Relaxed structures from a DFT study of interstitial H near the interface of amorphous HfO2 on amorphous InGaZn4O7

They can include metastable forms and reference structures, such as a clean host or a free molecule. Learned potentials proposed many of the starting structures, and made any amorphous part.

A periodic cell (Ga11HHf40In11O157Zn44, net moment 1 μB), relaxed in r2SCAN:
264
Lattice="11 0 0 0 11 0 0 0 26.5684" pbc="T T T"
O 4.38 8.605 0.116
O 10.93 7.106 0.539
O 2.946 6.457 0.647
In 1.466 2.505 0.861
O 6.755 8.967 0.913
O 9.704 9.488 0.861
Zn 7.328 7.109 1.116
Zn 0.134 10.784 1.062
O 6.166 5.55 1.302
Zn 5.881 1.792 1.443
O 1.872 9.969 1.381
O 1.27 4.471 1.475
Zn 2.863 8.359 1.45
O 5.159 10.975 1.512
In 7.978 10.505 1.587
O 10.846 1.565 2.018
Zn 4.417 5.998 1.973
Zn 3.314 0.047 2.151
Zn 10.159 7.915 2.179
O 7.784 1.443 2.292
O 2.616 1.843 2.482
Zn 5.526 9.137 2.522
O 5.369 3.258 2.557
O 8.889 4.125 2.653
Zn 6.911 4.361 2.689
Ga 9.284 2.36 2.767
O 8.412 7.254 2.773
O 4.222 7.793 2.86
Zn 1.454 5.173 3.224
O 3.438 5.412 3.6
O 0.102 6.519 3.631
O 7.041 9.955 3.573
Zn 0.969 1.835 3.725
In 3.725 3.209 3.749
O 10.251 9.178 3.896
O 3.991 10.561 3.997
In 9.038 5.703 4.112
Zn 5.788 0.239 4.381
O 1.702 3.524 4.431
Zn 8.201 8.683 4.446
O 9.945 1.877 4.503
O 7.085 4.875 4.608
Ga 3.601 7.031 4.607
O 2.183 8.356 4.554
Zn 10.127 10.941 4.715
Ga 0.396 7.961 4.759
O 5.031 2.054 5.021
O 1.268 0.292 5.088
Ga 2.739 10.026 5.169
Zn 6.373 3.355 5.475
O 8.274 7.193 5.659
O 5.054 7.383 5.684
Zn 1.048 4.683 5.913
O 10.053 4.958 5.851
Zn 9.562 3.064 6.1
Zn 6.525 6.138 6.082
O 8.89 10.391 6.106
O 2.389 6.095 6.234
O 6.008 10.84 6.382
Ga 1.185 1.338 6.644
O 0.097 7.937 6.57
O 7.772 2.414 6.733
Zn 5.371 8.978 6.719
Zn 4.675 1.303 6.762
Ga 7.686 0.501 6.942
O 0.456 2.983 6.919
O 5.359 4.501 6.869
O 3.292 9.483 6.888
In 9.471 6.565 7.313
O 2.856 1.121 7.407
Zn 10.189 9.56 7.353
Zn 3.708 5.282 7.452
Zn 1.994 7.661 7.532
O 0.124 0.272 7.719
O 7.646 5.516 7.957
O 6.349 8.334 8.333
In 6.608 3.639 8.4
O 5.238 2.015 8.496
Ga 2.666 10.453 8.477
Zn 0.641 3.876 8.705
O 10.707 5.576 8.728
O 9.401 8.388 8.747
O 7.7 0.269 8.765
O 3.488 6.883 8.816
O 2.606 4.137 8.861
O 1.491 9.061 8.868
Zn 3.321 2.352 9.19
Ga 0.251 0.918 9.449
Zn 4.623 8.343 9.395
Zn 5.75 0.547 9.618
In 6.731 6.455 9.577
O 4.207 10.237 9.622
O 2.054 0.765 9.847
O 10.672 2.59 9.806
In 7.7 9.34 9.79
O 5.346 4.9 10.038
In 10.935 8.921 10.282
Zn 8.251 1.346 10.447
O 7.366 3.112 10.42
In 3.285 5.499 10.416
O 10.128 10.869 10.408
Ga 10.278 5.905 10.455
O 6.03 8.011 10.839
O 8.422 6.115 10.87
O 4.076 2.107 11.028
O 0.513 7.109 11.11
O 6.872 10.971 11.124
Zn 5.566 3.361 11.345
O 8.93 8.865 11.501
In 3.376 10.965 11.533
Zn 8.405 4.259 11.635
O 10.399 4.541 11.719
Zn 10.749 2.613 11.756
O 1.639 9.797 11.977
O 2.261 4.585 12.052
O 3.71 6.861 12.107
Zn 2.068 7.938 12.18
Zn 9.41 10.615 12.244
O 9.075 1.581 12.32
Zn 2.71 2.656 12.352
Zn 8.313 7.361 12.511
Ga 5.187 7.916 12.519
O 4.702 9.689 12.805
O 1 1.819 12.963
Zn 0.557 5.423 13.044
Zn 6.398 10.77 12.984
O 5.156 4.026 13.181
O 3.721 0.999 13.418
O 6.574 7.054 13.423
O 8.195 4.098 13.576
Zn 3.45 5.11 13.567
Zn 1.067 10.823 13.674
O 6.554 1.612 13.824
O 1.349 7.101 13.778
Ga 8.287 2.269 13.894
Zn 6.521 5.109 13.947
O 9.499 6.641 13.904
O 10.223 9.965 13.88
Zn 10.68 8.103 14.272
O 7.218 9.587 14.326
O 2.927 3.224 14.386
O 10.939 4.265 14.639
Zn 3.98 10.438 14.627
Hf 4.814 2.312 14.651
O 4.493 7.836 14.759
O 2.248 9.634 14.906
Hf 1.119 2.663 14.958
H 4.499 6.885 14.996
O 9.365 1.534 15.215
Hf 9.286 5.228 15.363
O 3.108 5.742 15.432
Hf 8.804 10.369 15.394
O 1.063 0.791 15.542
Hf 2.385 7.657 15.508
Hf 6.653 7.882 15.544
O 7.278 5.894 15.614
O 4.732 0.742 16.01
O 5.083 3.787 16.052
O 0.528 7.84 16.142
O 8.171 3.74 16.237
O 8.504 8.362 16.17
O 7.523 0.484 16.519
O 10.288 9.982 16.637
O 1.788 3.289 16.797
O 5.805 9.145 16.917
Hf 1.327 10.309 16.922
O 5.429 6.6 17.03
Hf 3.348 4.599 17.133
O 9.771 6.011 17.16
O 2.835 8.78 17.232
Hf 8.695 2.071 17.282
Hf 6.586 4.744 17.389
Hf 5.831 0.109 17.644
Hf 10.097 8.012 17.552
O 1.95 0.733 18.097
O 10.213 3.512 18.09
Hf 4.469 7.944 18.165
O 10.166 1.023 18.286
O 2.935 6.243 18.253
O 7.231 2.922 18.374
Hf 0.879 2.331 18.53
O 4.86 4.293 18.502
O 0.326 9.399 18.676
O 7.652 5.845 18.773
O 8.699 8.7 18.918
O 4.753 9.895 18.947
O 7.512 0.37 18.969
O 5.063 1.506 19.183
O 2.302 3.824 19.185
Hf 9.532 5.119 19.208
O 0.237 6.853 19.286
Hf 9.345 10.621 19.591
O 5.598 7.441 19.819
Hf 4.17 3.241 20.091
Hf 1.81 5.685 20.078
Hf 7.63 7.693 20.301
Hf 7.198 2.019 20.354
O 8.635 3.664 20.42
Hf 1.069 8.799 20.411
O 0.633 2.01 20.525
Hf 4.344 10.983 20.542
O 2.732 7.568 20.597
O 2.385 10.331 20.564
O 10.946 4.681 20.722
O 8.982 1.148 20.85
O 8.971 6.426 20.941
O 5.867 3.436 21.11
O 10.867 10.367 21.069
O 3.329 1.678 21.192
O 3.527 4.994 21.18
O 8.333 9.534 21.28
O 6.15 0.523 21.408
Hf 10.023 2.758 21.58
Hf 4.663 7.39 21.668
Hf 1.577 0.729 21.87
O 4.687 9.457 21.879
O 10.942 7.999 22.061
O 6.685 7.999 22.153
O 1.38 5.947 22.306
Hf 10.187 5.916 22.494
O 5.721 5.891 22.61
O 7.801 2.533 22.659
Hf 6.569 10.053 22.72
O 10.821 1.165 22.949
O 1.697 3.236 22.947
Hf 9.867 9.876 22.86
Hf 6.516 4.083 22.986
O 1.637 9.723 23.012
Hf 2.913 4.67 23.135
O 10.273 3.962 23.203
O 8.245 5.496 23.437
O 3.548 7.292 23.358
Hf 1.518 7.712 23.474
O 4.594 3.492 23.629
O 8.264 10.898 23.552
O 2.341 0.991 23.806
O 8.819 8.27 23.773
Hf 7.086 7.088 24.097
O 5.71 0.596 24.212
Hf 0.519 2.46 24.509
O 10.924 6.721 24.463
O 6.043 8.898 24.495
Hf 7.727 1.51 24.661
O 10.767 9.672 24.736
O 2.421 5.677 24.842
Hf 4.049 1.887 24.856
Zn 9.12 4.144 24.908
O 7.171 3.585 24.974
Hf 1.835 10.423 25.041
O 9.521 2.097 25.099
O 5.579 6.1 25.228
O 2.121 8.396 25.294
Hf 3.89 7.146 25.472
O 2.384 2.917 25.593
Hf 9.828 8.102 25.65
O 10.964 4.108 25.734
O 3.66 0.029 25.765
O 8.162 7.011 25.904
O 0.793 0.886 26.048
Hf 5.549 10.177 26.072
O 7.283 0.369 26.302
Zn 5.9 4.397 26.278
O 5.116 2.589 26.367
Hf 1.078 5.635 26.414

A periodic cell (Ga11HHf40In11O157Zn44, net moment 1 μB), relaxed in r2SCAN:
264
Lattice="11 0 0 0 11 0 0 0 26.5684" pbc="T T T"
O 4.398 8.605 0.125
O 10.944 7.112 0.548
O 2.954 6.464 0.663
In 1.476 2.518 0.851
O 6.77 8.968 0.924
O 9.717 9.492 0.873
Zn 7.341 7.11 1.12
Zn 0.138 10.796 1.06
O 6.178 5.551 1.305
O 1.888 9.979 1.337
Zn 5.897 1.796 1.446
O 1.278 4.477 1.478
Zn 2.876 8.366 1.456
O 5.176 10.979 1.514
In 7.992 10.507 1.598
O 10.854 1.575 2.017
Zn 4.433 6.004 1.98
Zn 3.324 0.058 2.13
Zn 10.165 7.922 2.183
O 7.794 1.449 2.295
O 2.625 1.851 2.473
Zn 5.538 9.142 2.527
O 5.381 3.26 2.561
O 8.899 4.133 2.657
Zn 6.922 4.365 2.692
Ga 9.294 2.368 2.768
O 8.419 7.262 2.781
O 4.234 7.799 2.865
Zn 1.465 5.181 3.224
O 3.448 5.418 3.604
O 0.11 6.523 3.636
O 7.048 9.965 3.581
Zn 0.978 1.845 3.716
In 3.731 3.215 3.744
O 10.261 9.186 3.897
O 3.99 10.574 3.984
In 9.045 5.713 4.114
Zn 5.786 0.25 4.376
O 1.71 3.53 4.432
O 9.952 1.885 4.504
O 2.188 8.367 4.54
Zn 8.212 8.701 4.459
O 7.092 4.886 4.609
Ga 3.606 7.041 4.607
Zn 10.14 10.949 4.714
Ga 0.404 7.967 4.759
O 5.034 2.064 5.022
O 1.272 0.303 5.08
Ga 2.741 10.036 5.157
Zn 6.377 3.366 5.469
O 8.279 7.205 5.665
O 5.056 7.391 5.69
Zn 1.052 4.695 5.909
O 10.057 4.97 5.855
Zn 9.565 3.075 6.097
Zn 6.532 6.151 6.082
O 8.897 10.391 6.098
O 2.392 6.112 6.227
O 6.008 10.85 6.378
Ga 1.191 1.355 6.633
O 0.106 7.95 6.57
O 7.774 2.423 6.724
Zn 5.372 8.989 6.721
Zn 4.681 1.317 6.765
Ga 7.692 0.508 6.924
O 0.459 2.996 6.917
O 5.366 4.514 6.866
O 3.284 9.489 6.877
In 9.476 6.579 7.315
O 2.86 1.133 7.397
Zn 3.714 5.299 7.435
Zn 10.198 9.571 7.359
Zn 2.001 7.686 7.527
O 0.127 0.289 7.709
O 7.651 5.53 7.965
O 6.358 8.353 8.334
In 6.611 3.653 8.398
O 5.238 2.031 8.504
Ga 2.666 10.469 8.464
O 7.713 0.279 8.744
Zn 0.645 3.89 8.7
O 10.718 5.594 8.727
O 2.611 4.15 8.836
O 3.499 6.914 8.811
O 9.419 8.399 8.756
O 1.49 9.081 8.871
Zn 3.327 2.369 9.191
Ga 0.247 0.938 9.437
Zn 4.636 8.378 9.405
Zn 5.766 0.541 9.593
In 6.727 6.468 9.581
O 4.205 10.269 9.595
O 2.05 0.794 9.837
O 10.668 2.609 9.802
In 7.716 9.35 9.786
O 5.341 4.908 10.038
In 10.951 8.946 10.306
Zn 8.272 1.37 10.415
O 7.37 3.132 10.416
In 3.284 5.519 10.385
Ga 10.27 5.925 10.447
O 10.124 10.893 10.4
O 6.03 8.014 10.841
O 8.422 6.141 10.875
O 4.06 2.132 11.05
O 6.908 -0.001 11.096
O 0.512 7.113 11.134
Zn 5.572 3.369 11.348
In 3.348 0.01 11.521
O 8.937 8.886 11.505
Zn 8.4 4.285 11.632
O 10.394 4.561 11.718
Zn 10.745 2.638 11.753
O 2.247 4.624 12.01
O 1.615 9.812 11.953
O 3.728 6.859 12.151
Zn 2.084 7.965 12.163
Zn 9.407 10.642 12.241
O 9.07 1.61 12.304
Zn 2.697 2.696 12.353
Zn 8.317 7.389 12.527
Ga 5.186 7.965 12.54
O 4.71 9.755 12.632
Zn 6.393 10.81 12.939
O 0.99 1.854 12.98
Zn 0.547 5.522 12.992
O 5.181 4.044 13.186
Zn 3.535 5.158 13.447
O 6.562 7.059 13.416
O 3.694 0.982 13.476
O 8.219 4.131 13.582
Zn 1.043 10.897 13.667
O 6.527 1.647 13.803
O 1.413 7.159 13.799
Ga 8.262 2.292 13.866
O 9.556 6.678 13.881
O 10.216 9.998 13.884
Zn 6.526 5.126 13.97
O 2.939 3.286 14.33
Zn 10.738 8.144 14.325
O 7.139 9.613 14.308
Zn 4.114 10.328 14.594
Hf 4.784 2.287 14.676
O 0.048 4.394 14.691
O 4.513 8.182 14.747
O 2.206 9.797 14.896
Hf 1.148 2.716 14.972
O 9.325 1.565 15.187
Hf 9.298 5.277 15.347
H 1.935 5.399 15.321
Hf 2.592 7.871 15.41
Hf 8.746 10.354 15.368
O 2.846 5.713 15.477
Hf 6.524 7.875 15.514
O 0.973 0.889 15.616
O 7.268 5.927 15.635
O 4.773 0.713 16.021
O 5.043 3.791 16.083
O 8.485 8.368 16.096
O 8.204 3.783 16.237
O 0.645 8.009 16.155
O 7.534 0.486 16.536
O 10.225 10.045 16.649
O 1.872 3.327 16.798
Hf 1.284 10.327 16.895
O 5.258 6.515 16.98
O 5.886 9.085 17.021
O 9.833 6.055 17.121
Hf 8.742 2.079 17.228
O 2.892 8.803 17.216
Hf 3.419 4.618 17.299
Hf 6.611 4.713 17.378
Hf 10.094 8.06 17.47
Hf 5.849 0.083 17.673
O 10.268 3.542 18.045
O 1.958 0.72 18.102
Hf 4.471 7.919 18.198
O 10.172 1.058 18.305
O 7.246 2.867 18.326
O 2.978 6.258 18.392
Hf 0.911 2.326 18.519
O 4.935 4.269 18.584
O 7.683 5.816 18.719
O 0.315 9.418 18.66
O 8.739 8.669 18.911
O 7.508 0.3 18.998
O 4.737 9.882 18.967
O 5.086 1.49 19.215
O 2.366 3.821 19.187
Hf 9.569 5.12 19.189
O 0.294 6.862 19.332
Hf 9.37 10.606 19.573
O 5.629 7.419 19.834
Hf 1.827 5.679 20.144
Hf 4.201 3.211 20.159
Hf 7.223 1.988 20.325
Hf 7.661 7.701 20.311
O 8.667 3.638 20.365
Hf 1.063 8.774 20.388
O 0.658 2.007 20.517
O 2.395 10.311 20.575
Hf 4.357 10.957 20.566
O 10.961 4.67 20.721
O 2.73 7.567 20.69
O 8.998 1.128 20.842
O 8.977 6.402 20.937
O 5.917 3.409 21.13
O 10.883 10.349 21.065
O 3.351 1.654 21.227
O 3.562 4.974 21.225
O 8.361 9.516 21.277
O 6.172 0.512 21.422
Hf 10.03 2.748 21.572
Hf 4.695 7.372 21.689
Hf 1.585 0.71 21.871
O 4.708 9.44 21.902
O 10.962 7.982 22.061
O 6.711 7.994 22.166
O 1.396 5.916 22.335
Hf 10.202 5.912 22.505
O 5.767 5.879 22.627
O 7.867 2.539 22.663
Hf 6.595 10.047 22.729
O 10.833 1.156 22.943
O 1.724 3.218 22.943
Hf 9.9 9.864 22.865
Hf 6.555 4.067 22.997
O 1.626 9.723 23.032
O 10.302 3.952 23.197
Hf 2.937 4.646 23.173
O 3.584 7.271 23.38
O 8.28 5.486 23.457
Hf 1.556 7.706 23.459
O 4.627 3.475 23.631
O 8.293 10.887 23.553
O 2.347 0.977 23.817
O 8.851 8.254 23.772
Hf 7.109 7.081 24.106
O 5.739 0.589 24.217
Hf 0.544 2.45 24.501
O 10.957 6.726 24.47
O 6.075 8.892 24.508
Hf 7.762 1.497 24.665
O 10.77 9.69 24.761
Hf 4.071 1.873 24.857
Zn 9.15 4.131 24.91
O 2.45 5.666 24.867
O 7.194 3.57 24.982
O 9.55 2.09 25.108
Hf 1.847 10.415 25.063
O 5.6 6.095 25.241
O 2.139 8.384 25.288
Hf 3.91 7.139 25.489
O 2.411 2.917 25.581
O 10.994 4.103 25.733
Hf 9.85 8.103 25.653
O 3.685 0.021 25.764
O 8.181 7.016 25.914
O 0.814 0.896 26.057
Hf 5.573 10.172 26.077
O 7.309 0.364 26.306
Zn 5.916 4.39 26.281
O 5.129 2.585 26.37
Hf 1.091 5.643 26.418

A periodic cell (Ga11HHf40In11O157Zn44, net moment 1 μB), relaxed in r2SCAN:
264
Lattice="11 0 0 0 11 0 0 0 26.5684" pbc="T T T"
O 4.393 8.594 0.101
O 10.938 7.103 0.543
O 2.955 6.446 0.633
In 1.471 2.513 0.852
O 6.758 8.964 0.92
O 9.708 9.486 0.866
Zn 7.33 7.107 1.121
Zn 0.131 10.79 1.058
O 6.168 5.547 1.302
O 1.882 9.974 1.331
Zn 5.885 1.79 1.446
Zn 2.87 8.36 1.427
O 1.273 4.477 1.469
O 5.164 10.973 1.507
In 7.98 10.504 1.592
O 10.847 1.571 2.014
Zn 4.419 6 1.969
Zn 3.314 0.052 2.133
Zn 10.158 7.914 2.181
O 7.788 1.446 2.286
O 2.616 1.847 2.475
Zn 5.526 9.143 2.527
O 5.37 3.255 2.561
O 8.887 4.131 2.661
Zn 6.909 4.363 2.696
Ga 9.285 2.367 2.765
O 8.41 7.26 2.78
O 4.217 7.799 2.848
Zn 1.452 5.18 3.217
O 3.437 5.419 3.597
O 0.1 6.524 3.635
O 7.035 9.964 3.58
Zn 0.968 1.843 3.719
In 3.722 3.215 3.747
O 10.249 9.187 3.896
O 3.983 10.574 3.986
In 9.033 5.713 4.119
Zn 5.777 0.249 4.388
O 1.699 3.532 4.428
O 9.943 1.887 4.503
O 2.179 8.371 4.544
Zn 8.2 8.7 4.459
O 7.078 4.888 4.612
Ga 3.596 7.045 4.597
Zn 10.126 10.951 4.714
Ga 0.394 7.97 4.759
O 5.024 2.069 5.031
O 1.262 0.304 5.087
Ga 2.734 10.04 5.163
Zn 6.369 3.369 5.483
O 8.27 7.205 5.669
O 5.046 7.395 5.678
Zn 1.043 4.697 5.909
O 10.047 4.972 5.86
Zn 9.556 3.075 6.101
Zn 6.521 6.155 6.087
O 8.88 10.396 6.097
O 2.381 6.114 6.225
O 5.996 10.857 6.387
Ga 1.178 1.356 6.64
O 0.095 7.954 6.57
O 7.765 2.427 6.735
Zn 5.362 8.988 6.723
Zn 4.673 1.328 6.778
Ga 7.681 0.51 6.938
O 0.451 3.002 6.92
O 5.361 4.52 6.879
O 3.281 9.493 6.882
In 9.468 6.582 7.324
O 2.849 1.135 7.399
Zn 3.707 5.311 7.429
Zn 10.186 9.579 7.351
Zn 1.993 7.696 7.525
O 0.094 0.307 7.712
O 7.645 5.532 7.978
O 6.349 8.35 8.329
In 6.607 3.657 8.415
O 5.221 2.042 8.522
Ga 2.666 10.477 8.472
Zn 0.623 3.9 8.703
O 10.709 5.606 8.742
O 9.399 8.415 8.749
O 7.696 0.285 8.76
O 2.594 4.159 8.848
O 3.493 6.923 8.8
O 1.475 9.101 8.861
Zn 3.308 2.377 9.208
Ga 0.237 0.945 9.443
Zn 4.636 8.38 9.408
Zn 5.764 0.551 9.605
In 6.737 6.478 9.598
O 4.202 10.274 9.608
O 2.041 0.801 9.837
O 10.659 2.616 9.816
In 7.701 9.363 9.8
O 5.339 4.926 10.062
In 10.924 8.957 10.283
O 7.362 3.129 10.44
In 3.269 5.53 10.374
O 10.115 10.914 10.423
Zn 8.27 1.368 10.467
Ga 10.296 5.941 10.477
O 6.059 8.055 10.839
O 8.439 6.147 10.883
O 6.897 0.021 11.123
O 4.028 2.148 11.071
O 0.538 7.151 11.103
Zn 5.549 3.375 11.356
In 3.358 0.039 11.53
O 8.938 8.895 11.507
Zn 8.419 4.292 11.627
O 10.428 4.572 11.731
Zn 10.736 2.636 11.763
O 1.624 9.851 11.971
O 2.324 4.652 12.081
O 3.741 6.952 12.061
Zn 2.057 7.998 12.181
Zn 9.435 10.629 12.282
O 9.082 1.592 12.374
Zn 2.692 2.728 12.428
Zn 8.316 7.403 12.541
Ga 5.213 8.012 12.541
O 4.73 9.794 12.662
O 0.967 1.869 13.016
Zn 6.437 10.814 12.982
Zn 0.622 5.423 13.068
O 5.083 4.007 13.208
Zn 3.636 5.421 13.392
O 6.543 7.016 13.385
O 3.681 0.999 13.489
O 8.181 4.135 13.559
Zn 1.098 10.782 13.708
O 1.446 7.1 13.783
O 6.601 1.64 13.889
Zn 6.476 5.08 13.939
O 9.518 6.707 13.913
O 10.207 9.939 13.924
Ga 8.333 2.318 13.951
O 7.158 9.543 14.296
Zn 10.802 8.079 14.353
O 2.788 3.146 14.469
O 10.93 4.354 14.629
Zn 4.062 10.237 14.602
Hf 4.812 2.215 14.69
O 4.513 8.113 14.73
H 2.796 4.074 14.811
O 2.224 9.593 14.902
Hf 0.771 2.535 15.015
O 9.618 1.819 15.234
Hf 9.245 5.259 15.315
O 3.078 5.585 15.349
Hf 8.765 10.163 15.424
Hf 2.607 7.603 15.478
Hf 6.479 7.81 15.513
O 1.054 0.694 15.568
O 7.208 5.872 15.598
O 4.803 0.641 16.002
O 5.004 3.701 16.086
O 8.467 8.287 16.145
O 8.129 3.741 16.224
O 0.676 7.84 16.193
O 7.632 0.506 16.433
O 10.293 9.908 16.667
O 1.697 3.245 16.757
Hf 1.358 10.194 16.9
O 5.347 6.579 17.004
O 5.915 9.102 17.01
O 9.767 5.971 17.116
Hf 3.308 4.55 17.176
O 2.935 8.755 17.21
Hf 8.737 2.089 17.281
Hf 6.573 4.721 17.379
Hf 10.153 7.941 17.53
Hf 5.899 0.069 17.639
O 1.968 0.656 18.084
O 10.216 3.475 18.103
O 2.909 6.215 18.238
Hf 4.498 7.935 18.201
O 10.201 0.985 18.268
O 7.248 2.909 18.367
Hf 0.907 2.253 18.505
O 4.859 4.292 18.512
O 7.659 5.814 18.738
O 0.395 9.313 18.692
O 7.559 0.352 18.925
O 8.765 8.662 18.915
O 4.772 9.903 18.949
O 2.323 3.789 19.139
O 5.11 1.495 19.189
Hf 9.548 5.1 19.185
O 0.198 6.736 19.226
Hf 9.384 10.592 19.57
O 5.635 7.418 19.836
Hf 4.196 3.224 20.095
Hf 1.806 5.654 20.056
Hf 7.221 2.009 20.339
Hf 7.665 7.688 20.298
O 8.643 3.652 20.427
Hf 1.121 8.816 20.445
O 0.658 1.992 20.517
Hf 4.381 10.985 20.546
O 2.757 7.54 20.568
O 2.421 10.332 20.593
O 10.956 4.649 20.729
O 9.004 1.133 20.822
O 8.976 6.397 20.936
O 5.892 3.425 21.107
O 10.889 10.365 21.064
O 3.357 1.672 21.197
O 3.515 4.947 21.174
O 8.357 9.521 21.27
O 6.19 0.505 21.4
Hf 10.042 2.743 21.565
Hf 4.69 7.385 21.677
Hf 1.599 0.739 21.879
O 4.718 9.448 21.876
O 10.957 7.978 22.053
O 6.714 7.983 22.158
O 1.391 5.93 22.299
Hf 10.199 5.891 22.482
O 5.726 5.878 22.61
O 7.812 2.515 22.662
Hf 6.602 10.035 22.717
O 10.831 1.146 22.95
O 1.698 3.193 22.926
Hf 9.898 9.869 22.861
Hf 6.531 4.07 22.984
O 1.627 9.702 23.014
Hf 2.908 4.633 23.126
O 10.283 3.941 23.202
O 8.258 5.483 23.438
O 3.558 7.304 23.355
Hf 1.524 7.686 23.482
O 8.289 10.888 23.547
O 4.602 3.476 23.62
O 2.359 0.967 23.813
O 8.837 8.265 23.776
Hf 7.106 7.078 24.1
O 5.726 0.588 24.209
Hf 0.519 2.445 24.51
O 10.929 6.706 24.469
O 6.066 8.89 24.492
Hf 7.739 1.498 24.654
O 10.775 9.672 24.75
O 2.425 5.673 24.821
Hf 4.063 1.875 24.856
Zn 9.13 4.134 24.907
O 7.18 3.574 24.973
O 9.531 2.087 25.106
Hf 1.845 10.408 25.056
O 5.594 6.09 25.226
O 2.123 8.378 25.3
Hf 3.904 7.132 25.462
O 2.393 2.916 25.577
O 10.975 4.098 25.733
Hf 9.836 8.099 25.654
O 3.676 0.02 25.765
O 8.17 7.008 25.91
O 0.804 0.886 26.047
Hf 5.564 10.168 26.068
O 7.296 0.357 26.298
Zn 5.911 4.39 26.279
O 5.121 2.585 26.368
Hf 1.085 5.637 26.403
